Relaxed structures: amorphous Ga65Ge16W12Mg7 oxide

A learned potential made each cell by melting and quenching, and DFT then relaxed it at 0 K.

A cell of the glass, with its volume free (Ga24Ge6Mg3O63W4), relaxed in r2SCAN+rVV10:
100
Lattice="10.888 0 0 0 10.888 0 0 0 10.888" pbc="T T T"
O 2.612 0.334 0.214
O 1.383 3.102 0.176
W 5.049 5.414 0.18
O 5.812 3.859 0.426
O 3.181 8.061 0.353
Ga 6.235 9.561 0.695
O 7.977 1.86 0.816
O 9.134 7.333 0.833
Ge 9.558 1.001 0.978
Mg 8.925 3.816 1.493
O 0.843 7.948 1.646
O 4.991 1.74 1.657
O 10.46 5.13 1.738
O 9.579 10.34 1.748
O 10.328 2.374 1.762
O 4.495 6.036 1.782
Ga 0.895 3.668 1.907
O 5.688 8.316 1.955
W 10.378 7.038 2.129
Ga 3.797 7.98 2.078
O 6.679 10.651 2.178
O 2.789 3.862 2.271
Ga 6.857 1.602 2.484
O 7.339 3.516 2.678
O 3.717 9.723 2.815
Ga 4.164 2.609 3.025
O 9.347 8.075 3.329
Ga 3.405 5.262 3.372
Ga 5.634 9.642 3.404
Ga 8.74 10.077 3.408
O 3.112 7.067 3.579
O 8.399 1.072 3.654
O 4.993 4.269 3.739
O 0.423 3.563 3.791
O 0.459 6.352 3.786
O 2.88 1.578 3.905
O 5.823 1.98 4.142
O 7.024 5.921 4.341
O 7.271 9.167 4.28
W 6.788 4.145 4.354
Ga 3.023 10.47 4.385
O 1.401 9.279 4.533
O 0.38 1.235 4.713
Ge 1.645 2.63 4.713
O 8.839 3.82 4.661
Ga 1.647 7.475 4.7
Ga 8.079 7.494 4.745
Ga 9.535 2.009 4.785
O 2.624 4.362 4.836
Ga 10.334 5.027 4.766
O 4.838 10.357 4.952
O 9.529 10.117 5.291
O 9.408 6.463 5.487
Ga 5.602 0.954 5.717
Ga 0.518 10.496 5.705
O 6.646 3.512 6.03
O 2.396 10.877 6.123
O 2.346 6.644 6.22
O 0.38 4.741 6.287
O 1.935 2.777 6.442
Ge 8.219 9.854 6.504
O 9.442 1.969 6.631
O 7.908 8.125 6.572
W 2.158 4.905 6.739
O 6.908 0.148 6.755
O 4.542 1.622 7.112
Ga 2.653 1.308 7.339
Mg 8.213 3.377 7.322
O 3.891 4.446 7.304
Ga 9.379 6.889 7.333
O 0.097 7.953 7.333
O 0.35 10.704 7.609
O 8.692 5.179 7.78
Ga 4.958 3.176 8.088
O 8.827 10.215 8.134
Ga 9.824 0.981 8.193
O 1.567 4.839 8.48
Ge 0.621 9.134 8.502
O 1.619 1.888 8.741
O 6.55 3.81 8.72
Mg 7.176 0.136 8.905
O 8.354 1.961 8.886
O 2.373 9.42 8.863
O 8.734 7.271 9.092
Ga 7.908 5.63 9.389
O 3.909 2.622 9.6
Ga 2.391 3.719 9.645
O 6.141 1.424 9.931
Ge 7.293 2.799 10.102
O 3.568 5.191 10.135
O 10.804 9.105 10.076
O 6.284 6.386 10.182
O 10.354 0.885 10.264
Ga 9.062 8.587 10.301
Ga 1.233 1.349 10.423
O 7.585 9.692 10.401
Ge 3.095 9.584 10.458
O 4.797 10.21 10.481
O 8.311 4.24 10.591
Ga 4.504 1.298 10.814

A cell of the glass, with its volume free (Ga24Ge6Mg2O65W5), relaxed in r2SCAN+rVV10:
102
Lattice="10.7927 0 0 0 10.7927 0 0 0 10.7927" pbc="T T T"
O 2.095 3.405 0.061
O 3.598 8.747 0.294
W 4.447 7.149 0.518
O 5.454 5.314 0.596
Ga 7.716 6.998 0.645
O 8.442 8.707 0.552
O 9.686 3.412 0.73
O 9.688 6.461 0.679
Ga 1.263 10.232 0.865
Ge 6.193 1.527 0.97
Ga 3.525 2.722 1.039
O 0.574 1.171 1.129
O 0.308 8.706 1.159
O 4.484 1.065 1.426
O 1.607 5.993 1.532
O 6.962 2.987 1.836
Ga 0.186 7.054 2.009
O 3.868 4.157 2.146
O 6.978 0.306 2.213
Ga 8.773 2.997 2.305
Ga 5.79 4.58 2.263
O 7.351 6.125 2.278
O 4.287 6.952 2.331
O 2.143 10.314 2.513
O 2.704 2.006 2.843
Ga 2.244 4.786 2.776
Ga 0.839 1.863 2.877
O 0.748 3.748 3.137
Ge 3.673 0.525 3.177
O 4.671 9.767 3.23
O 9.709 1.73 3.263
O 9.975 6.966 3.532
O 8.98 4.311 3.643
Ge 8.483 6.037 3.651
Ga 3.899 8.175 3.729
W 6.5 10.669 3.904
O 5.886 4.499 4.031
O 5.175 1.181 4.102
O 6.948 8.915 4.061
O 2.149 8.034 4.181
Ga 1.49 9.698 4.196
O 2.803 5.322 4.495
Ga 10.415 3.536 4.692
O 7.866 0.538 4.826
Ga 4.717 5.565 4.782
O 10.538 9.829 4.788
O 2.834 0.105 4.873
O 0.685 1.724 4.907
O 4.948 7.372 5.012
Ga 9.696 0.836 5.119
O 7.758 6.303 5.175
Ga 6.735 7.771 5.536
Ga 2.233 1.485 5.945
O 9.174 2.618 5.875
O 0.608 4.33 6.037
Ga 10.186 8.538 6.135
Ge 2.37 4.774 6.173
O 5.79 10.184 6.27
O 3.056 3.095 6.357
O 6.524 3.679 6.455
O 4.198 5.253 6.538
O 8.375 8.635 6.458
O 0.112 6.929 6.672
O 9.965 0.433 7.004
W 7.978 3.158 7.287
Ga 4.776 3.549 7.253
O 8.957 4.686 7.416
O 6.287 7.379 7.426
O 7.55 1.27 7.504
O 0.582 9.219 7.504
O 1.872 0.784 7.59
O 4.969 1.738 7.565
Ga 10.714 5.28 7.581
O 1.972 5.583 7.733
W 5.988 0.255 7.785
Ga 1.481 7.575 7.918
O 3.245 8.164 8.04
Mg 4.498 6.553 8.061
Ge 7.751 8.117 8.053
W 0.298 0.195 8.346
O 5.135 4.676 8.709
O 7.29 9.712 8.703
O 8.939 7.344 9.009
O 4.811 10.4 9.03
O 7.434 3.266 9.057
O 10.674 1.766 9.199
Ga 3.284 9.459 9.345
O 0.051 4.624 9.378
O 0.89 7.279 9.635
O 9.945 10.03 9.678
O 1.751 10.367 9.851
Ge 6.183 4.26 10.04
O 3.538 6.296 10.022
O 7.627 5.37 10.333
Mg 1.704 5.497 10.273
Ga 10.163 8.143 10.311
Ga 8.146 10.179 10.334
Ga 9.395 4.915 10.436
O 7.174 0.895 10.465
Ga 0.43 2.615 10.715
O 5.283 2.805 10.723
O 6.046 7.704 10.692

A cell of the glass, with its volume free (Ga24Ge6Mg3O63W4), relaxed in r2SCAN+rVV10:
100
Lattice="10.9025 0 0 0 10.9025 0 0 0 10.9025" pbc="T T T"
Ga 3.796 4.863 0.031
Ga 5.151 10.484 0.109
O 1.755 8.84 0.276
Ga 9.529 9.346 0.386
O 10.006 4.212 0.66
W 10.042 6.076 0.786
O 1.115 2.256 0.887
O 5.275 8.783 0.969
Ga 10.309 1.534 1.102
O 10.72 10.577 1.08
O 2.612 4.25 1.239
O 6.137 0.398 1.429
O 8.275 5.983 1.431
Ga 7.147 7.602 1.356
O 6.73 3.223 1.597
O 8.623 8.756 1.914
Ga 1.462 9.984 1.873
O 3.33 10.014 2.102
Ga 2.44 2.555 2.228
O 10.839 6.626 2.187
Ge 5.735 1.839 2.309
O 9.072 2.014 2.373
Mg 8.413 4.024 2.458
W 4.346 8.606 2.625
O 4.134 2.195 2.743
O 5.936 7.219 2.717
O 3.136 7.389 2.799
O 1.602 0.811 2.892
O 0.607 9.012 3.211
O 10.014 4.444 3.617
Ga 9.479 9.241 3.589
O 2.006 3.659 3.692
Ga 8.45 1.074 3.879
O 6.567 1.807 3.896
O 7.016 4.698 3.973
O 10.062 0.05 4.132
O 7.806 10.185 4.071
Ga 6.247 6.307 4.314
O 4.873 9.21 4.272
Ge 0.744 0.741 4.401
W 0.608 4.364 4.539
O 1.153 6.072 4.628
Ga 0.953 7.882 4.599
O 0.216 2.333 4.838
O 9.996 8.122 5.046
Ga 6.97 3.261 5.087
Ga 6.505 9.425 5.081
O 7.184 7.678 5.153
O 8.534 2.297 5.315
O 4.659 6.315 5.314
O 1.625 10.892 5.697
O 2.369 8.105 5.797
Ga 8.712 7.399 6.167
O 8.775 5.594 6.296
Ga 10.009 2.645 6.404
O 0.387 4.137 6.391
W 3.532 6.951 6.585
O 6.26 9.991 6.787
O 6.607 3.649 6.873
O 2.767 5.511 7.238
O 10.711 1.218 7.31
Ge 1.571 0.553 7.393
Ge 7.926 4.856 7.644
O 3.072 10.306 7.748
O 2.463 2.015 7.831
O 8.918 3.292 7.799
O 4.56 7.678 7.831
O 8.485 8.299 7.803
Ga 4.865 10.602 7.83
Mg 1.783 3.91 7.873
O 8.125 0.695 7.952
Ga 6.999 2.142 8.042
O 5.21 1.536 8.109
O 6.814 6.09 8.239
Ga 7.522 9.868 8.385
O 1.957 8.02 8.758
Ga 9.876 0.564 8.908
O 0.811 10.718 8.909
O 0.419 3.668 9.207
O 9.041 5.386 9.211
Ga 8.286 7.077 9.234
Ga 3.748 1.992 9.295
O 5.876 10.003 9.333
Mg 5.44 6.847 9.504
Ga 2.296 9.769 9.475
O 7.389 3.174 9.613
Ga 9.544 3.567 9.637
O 3.02 3.793 9.567
O 8.9 10.059 9.759
O 3.512 0.183 10.244
O 9.638 1.789 10.286
Ge 1.978 7.262 10.316
O 7.036 7.666 10.427
O 3.618 6.655 10.498
O 9.787 7.594 10.578
O 5.604 5.105 10.731
O 0.914 5.905 10.677
O 4.875 2.372 10.788
Ge 6.217 3.469 10.837
Ga 1.35 3.809 10.752

A cell of the glass, with its volume free (Ga24Ge6Mg2O65W5), relaxed in r2SCAN+rVV10:
102
Lattice="11.1403 0 0 0 11.1403 0 0 0 11.1403" pbc="T T T"
Ga 1.241 0.677 0.027
Ga 8.427 7.132 0.018
O 1.098 9.875 0.197
O 2.05 3.865 0.355
Ga 3.537 2.79 0.6
O 10.343 4.312 0.645
O 2.943 0.999 0.715
O 5.546 3.001 0.736
O 0.204 1.711 1.102
Ga 8.636 10.123 1.065
Ge 0.609 3.404 1.188
W 5.396 8.943 1.176
O 8.038 5.948 1.421
Ga 8.683 4.151 1.458
Ga 6.14 5.848 1.614
O 4.926 7.204 1.65
O 7.005 9.669 1.71
Ge 0.408 9.616 1.805
O 5.33 0.935 2.09
O 7.737 2.639 2.119
O 0.452 7.885 2.124
O 10.021 10.344 2.189
O 4.237 9.667 2.34
Ga 3.517 0.239 2.351
W 5.972 2.527 2.609
O 3.784 3.017 2.553
O 1.624 10.494 2.718
O 5.875 4.478 2.882
O 0.921 3.778 2.968
O 9.328 4.625 3.333
O 6.885 6.597 3.633
Ga 2.759 4.07 3.707
Ge 0.23 7.597 3.841
O 3.311 0.524 4.149
Ge 8.472 6.031 4.067
O 9.628 7.364 4.13
Ga 10.684 3.613 4.244
O 3.746 5.648 4.241
O 6.035 2.084 4.334
O 1.293 6.375 4.416
Ga 5.576 5.646 4.617
Ga 1.879 10.291 4.562
O 9.822 2.029 4.662
O 0.344 9.068 4.808
Ga 2.882 7.056 5.109
O 3.099 8.937 5.073
O 2.367 3.309 5.32
Ga 3.059 1.63 5.595
O 8.274 5.509 5.734
O 9.426 10.629 5.718
O 7.663 8.585 5.775
Mg 9.686 8.668 5.834
O 5.918 4.327 5.914
O 11.048 4.297 5.904
O 5.433 7.065 5.937
O 1.76 0.311 6.058
Ga 6.036 2.464 6.102
W 9.35 1.158 6.217
O 7.737 1.984 6.548
O 4.469 1.919 6.795
Ga 9.788 5.27 6.872
Ga 3.281 9.206 6.948
O 10.166 7.078 6.98
O 2.684 7.39 6.96
W 6.45 8.276 6.996
O 10.784 1.67 7.15
O 5.099 9.495 7.087
Ga 1.119 3.889 7.33
Ga 6.969 5.039 7.27
Ga 1.25 0.736 7.814
O 2.028 2.401 7.916
O 8.534 4.411 8.002
O 2.643 4.907 7.977
Mg 3.792 3.248 8.142
O 6.625 6.656 8.149
O 8.863 0.263 8.165
O 2.261 10.045 8.196
O 11.052 4.906 8.436
O 7.446 8.997 8.402
O 5.707 4.171 8.494
Ge 2.644 6.559 8.528
O 10.494 9.015 8.744
Ga 10.661 7.081 8.752
O 1.287 7.399 9.342
Ga 8.874 9.749 9.296
O 3.999 7.206 9.352
O 0.624 0.298 9.486
Ge 8.637 1.382 9.509
O 6.945 1.948 9.485
Ga 1.022 9.462 9.462
O 9.882 2.526 9.722
Ga 9.568 4.347 9.65
Ga 5.67 6.756 9.791
O 9.447 6.254 9.92
O 4.256 2.883 9.98
W 6.113 3.471 10.161
O 8.569 0.017 10.65
O 7.857 3.962 10.794
O 4.777 9.547 10.831
O 5.663 5.278 10.918
O 6.693 7.745 10.934
O 9.224 8.766 11.066

A cell of the glass, with its volume free (Ga24Ge6Mg3O63W4), relaxed in r2SCAN+rVV10:
100
Lattice="10.8952 0 0 0 10.8952 0 0 0 10.8952" pbc="T T T"
O 4.887 0.697 0.092
O 0.248 3.091 0.062
Ge 8.029 6.616 0.053
O 7.148 5.141 0.236
O 9.058 9.249 0.3
Ga 3.544 2.036 0.479
Ga 10.672 8.281 0.48
O 7.232 0.637 0.84
W 3.188 5.181 1.005
O 8.664 3.077 1.119
Ga 8.882 10.809 1.296
O 2.293 0.84 1.445
O 2.544 3.51 1.436
O 4.751 5.946 1.397
O 1.159 9.224 1.395
O 7.547 7.226 1.664
Ge 5.746 0.833 1.815
O 10.517 0.603 1.868
O 4.624 2.103 2.174
O 2.062 5.977 2.183
O 10.372 7.499 2.257
O 5.623 10.056 2.385
Ga 6.137 6.314 2.526
W 1.16 10.675 2.476
O 8.323 9.727 2.876
Ga 8.774 7.956 2.977
Mg 2.903 2.499 3.156
Ga 0.647 6.476 3.29
O 6.688 4.722 3.388
O 6.817 1.159 3.499
Ga 4.52 9.085 3.455
O 2.736 9.235 3.547
O 5.105 7.346 3.591
O 10.213 5.2 3.675
O 2.151 0.843 3.9
O 0.131 10.101 3.939
Ge 7.078 10.365 3.981
Ga 8.401 4.985 4.112
O 8.929 3.128 4.324
O 7.902 6.955 4.27
O 1.521 3.378 4.417
O 3.962 3.566 4.501
Ga 10.686 3.691 4.683
Ga 5.627 4.088 4.77
O 1.276 6.89 4.913
O 5.855 9.524 4.88
Ga 7.86 1.862 5.101
Ga 2.22 8.393 5.142
O 8.278 0.011 5.264
O 9.608 8.363 5.318
Mg 5.619 7.615 5.451
Ga 1.665 0.623 5.613
Ga 10.073 10.226 5.629
O 10.749 1.18 5.836
O 6.389 2.788 5.84
Ga 2.693 3.48 5.832
O 5.58 5.645 5.893
O 8.468 5.381 6.023
O 3.845 8.229 6.067
O 1.327 9.747 6.152
W 8.702 7.148 6.303
O 10.711 3.828 6.534
O 2.695 1.763 6.687
O 7.124 7.959 6.96
O 8.417 2.005 7.075
Ge 10.158 2.296 7.134
O 3.234 4.595 7.226
Ge 4.871 5.294 7.439
O 10.094 10.008 7.591
Ga 6.686 2.537 7.717
O 9.729 7.001 7.721
Ga 3.652 8.551 7.875
O 1.936 7.696 8.042
Ga 0.99 9.371 8.069
Ga 3.525 0.994 8.245
O 5.391 1.197 8.215
O 5.982 4.248 8.305
O 2.739 10.219 8.305
O 4.297 6.6 8.422
Ga 2.399 5.979 8.537
O 0.056 1.883 8.604
Ge 6.736 8.688 8.632
O 5.127 9.199 8.749
O 1.047 4.771 8.778
Mg 10.205 5.573 8.991
O 7.554 10.203 9.037
O 9.138 3.999 9.277
Ga 1.27 3.053 9.383
Ga 9.496 10.107 9.403
O 7.265 7.32 9.532
O 2.786 2.062 9.598
O 7.14 2.417 9.668
O 0.208 9.136 9.738
Ga 6.378 0.668 9.876
Ga 6.144 3.969 10.217
O 9.351 0.834 10.349
O 2.609 5.98 10.431
W 9.426 2.704 10.525
O 9.767 6.624 10.641
O 4.436 3.81 10.825

A cell of the glass, with its volume free (Ga24Ge6Mg3O63W4), relaxed in r2SCAN+rVV10:
100
Lattice="10.8791 0 0 0 10.8791 0 0 0 10.8791" pbc="T T T"
O 3.865 7.38 0.039
Ge 2.183 7.674 0.04
Ge 6.416 0.13 0.068
O 10.611 3.19 0.069
O 7.733 4.195 0.133
O 4.835 1.016 0.216
O 4.008 3.821 0.248
Ga 0.026 5.078 0.197
O 10.559 0.342 0.618
O 2.33 1.072 0.653
O 1.822 9.196 0.796
O 1.417 6.267 0.893
O 7.583 6.953 0.886
Ga 4.648 2.533 1.345
Ga 10.456 1.966 1.383
Ga 0.15 9.649 1.493
Mg 6.709 8.501 1.602
O 8.6 1.938 1.744
Ge 7.67 3.478 1.746
O 6.89 10.494 1.752
Ga 9.049 6.805 1.921
O 10.1 5.294 1.975
O 6.097 3.036 2.262
Ga 2.744 0.406 2.363
O 10.567 8.012 2.406
O 3.998 9.956 2.426
Ga 1.041 6.655 2.67
Ga 8.019 0.508 2.834
O 3.629 1.981 2.803
O 0.219 2.531 2.984
O 2.598 7.659 2.996
O 5.477 7.765 2.962
O 9.501 10.286 3.14
O 1.177 10.707 3.072
O 8.193 7.724 3.345
O 8.283 3.937 3.428
W 4.038 8.533 3.558
Mg 10.307 4.268 3.789
O 3.656 4.732 4.142
O 0.903 5.594 4.086
Ge 9.404 8.747 4.064
Ga 0.515 1.182 4.243
O 7.297 1.239 4.32
Ga 3.401 2.985 4.35
Ge 8.014 2.742 4.787
O 2.043 1.925 5.048
O 10.838 8.14 5.042
O 4.178 9.944 4.957
O 9.714 2.401 5.257
O 3.861 7.647 5.338
O 9.685 5.177 5.536
Ga 3.59 5.786 5.597
O 8.761 9.432 5.633
Ga 0.3 6.307 5.725
O 0.145 0.323 5.895
O 4.168 2.675 6.119
O 7.279 3.382 6.206
Ga 0.147 9.46 6.373
O 5.212 5.389 6.477
O 1.983 5.924 6.547
O 6.969 7.675 6.59
W 3.593 9.287 6.612
Ga 5.585 3.588 6.802
O 1.879 8.843 6.755
Ga 2.649 1.837 6.866
Ga 10.26 1.775 6.946
O 3.391 0.102 7.233
Ga 9.227 5.073 7.299
W 8.049 8.936 7.343
O 1.058 2.516 7.518
O 10.486 6.504 7.599
Ga 6.234 6.347 7.652
O 4.55 8.384 7.831
O 7.022 10.241 7.778
O 10.068 9.324 7.923
O 9.444 3.402 8.077
O 7.688 5.305 8.291
Ga 1.838 5.797 8.388
O 3.529 5.027 8.533
O 9.981 1.186 8.724
O 5.732 3.344 8.66
O 3.32 2.105 8.94
O 8.295 7.945 8.866
Ga 0.103 2.977 9.117
O 1.434 0.025 9.223
Ga 10.266 7.635 9.19
Mg 7.684 2.96 9.312
O 1.446 7.427 9.3
Ge 4.164 3.716 9.428
O 5.971 6.682 9.431
O 0.96 4.615 9.451
Ga 10.427 10.58 9.67
Ga 4.982 8.236 9.762
O 3.873 9.905 9.762
W 2.98 0.522 9.944
O 7.453 1.187 10.125
Ga 7.721 6.113 10.115
O 9.659 6.185 10.263
O 10.234 8.97 10.546
O 6.248 9.276 10.615
